Relaxed structures: Sc4RuCo

Superlattices of Sc4RuCo and Sc4FeCo were built with (100) interfaces. Each has n planes of Ru and then n of Fe, and n was varied. Each stands free: its atoms and lattice relaxed, so the two kinds of layer share one in-plane lattice. The two pure crystals are given unstrained, in the same structure.

Sc4RuCo (I422), relaxed in PBEsol:
{"group": "I422", "cell": {"a": 6.253, "c": 5.699}, "sites": [["Co", "2a", 0, 0, 0], ["Ru", "2b", 0, 0, 0.5], ["Sc", "8j", 0.1782, 0.3218, 0.75]]}

Sc4RuCo (I422), relaxed in HSE06:
{"group": "I422", "cell": {"a": 6.295, "c": 5.817}, "sites": [["Co", "2a", 0, 0, 0], ["Ru", "2b", 0, 0, 0.5], ["Sc", "8j", 0.1815, 0.3185, 0.75]]}

Sc4RuCo (I422), relaxed in HISS:
{"group": "I422", "cell": {"a": 6.287, "c": 5.833}, "sites": [["Co", "2a", 0, 0, 0], ["Ru", "2b", 0, 0, 0.5], ["Sc", "8j", 0.1826, 0.3174, 0.75]]}

Sc8FeRuCo2 (P422), 1 + 1 superlattice, relaxed in PBEsol:
{"group": "P422", "cell": {"a": 6.214, "c": 5.655}, "sites": [["Co", "1a", 0, 0, 0], ["Co", "1d", 0.5, 0.5, 0.5], ["Fe", "1b", 0, 0, 0.5], ["Ru", "1c", 0.5, 0.5, 0], ["Sc", "8p", 0.1755, 0.319, 0.7471]]}

Sc8FeRuCo2 (P422), 1 + 1 superlattice, relaxed in HSE06:
{"group": "P422", "cell": {"a": 6.251, "c": 5.787}, "sites": [["Co", "1a", 0, 0, 0], ["Co", "1d", 0.5, 0.5, 0.5], ["Fe", "1b", 0, 0, 0.5], ["Ru", "1c", 0.5, 0.5, 0], ["Sc", "8p", 0.1796, 0.3152, 0.7468]]}

Sc8FeRuCo2 (P422), 1 + 1 superlattice, relaxed in HISS:
{"group": "P422", "cell": {"a": 6.246, "c": 5.806}, "sites": [["Co", "1a", 0, 0, 0], ["Co", "1d", 0.5, 0.5, 0.5], ["Fe", "1b", 0, 0, 0.5], ["Ru", "1c", 0.5, 0.5, 0], ["Sc", "8p", 0.1811, 0.3145, 0.7468]]}

Sc8FeRuCo2 (P21212), 2 + 2 superlattice, relaxed in PBEsol:
{"group": "P2_12_12", "cell": {"a": 5.654, "b": 6.219, "c": 12.424}, "sites": [["Co", "2a", 0, 0, 0.1252], ["Co", "2a", 0, 0, 0.6244], ["Fe", "2b", 0, 0.5, 0.3767], ["Ru", "2b", 0, 0.5, 0.8727], ["Sc", "4c", 0.246, 0.8184, 0.2889], ["Sc", "4c", 0.2463, 0.3246, 0.217], ["Sc", "4c", 0.249, 0.6803, 0.5357], ["Sc", "4c", 0.2491, 0.1769, 0.9638]]}

Sc8FeRuCo2 (P21212), 2 + 2 superlattice, relaxed in HSE06:
{"group": "P2_12_12", "cell": {"a": 5.781, "b": 6.259, "c": 12.505}, "sites": [["Co", "2a", 0, 0, 0.1236], ["Co", "2a", 0, 0, 0.6262], ["Fe", "2b", 0, 0.5, 0.3749], ["Ru", "2b", 0, 0.5, 0.8733], ["Sc", "4c", 0.2416, 0.8168, 0.2867], ["Sc", "4c", 0.2422, 0.6887, 0.5336], ["Sc", "4c", 0.2497, 0.6798, 0.0344], ["Sc", "4c", 0.2497, 0.3219, 0.2185]]}

Sc4FeCo (I422), relaxed in PBEsol:
{"group": "I422", "cell": {"a": 6.185, "c": 5.591}, "sites": [["Co", "2a", 0, 0, 0], ["Fe", "2b", 0, 0, 0.5], ["Sc", "8j", 0.178, 0.322, 0.75]]}

Sc4FeCo (I422), relaxed in HSE06:
{"group": "I422", "cell": {"a": 6.208, "c": 5.759}, "sites": [["Co", "2a", 0, 0, 0], ["Fe", "2b", 0, 0, 0.5], ["Sc", "8j", 0.1823, 0.3177, 0.75]]}

Sc4FeCo (I422), relaxed in HISS:
{"group": "I422", "cell": {"a": 6.205, "c": 5.782}, "sites": [["Co", "2a", 0, 0, 0], ["Fe", "2b", 0, 0, 0.5], ["Sc", "8j", 0.1833, 0.3167, 0.75]]}
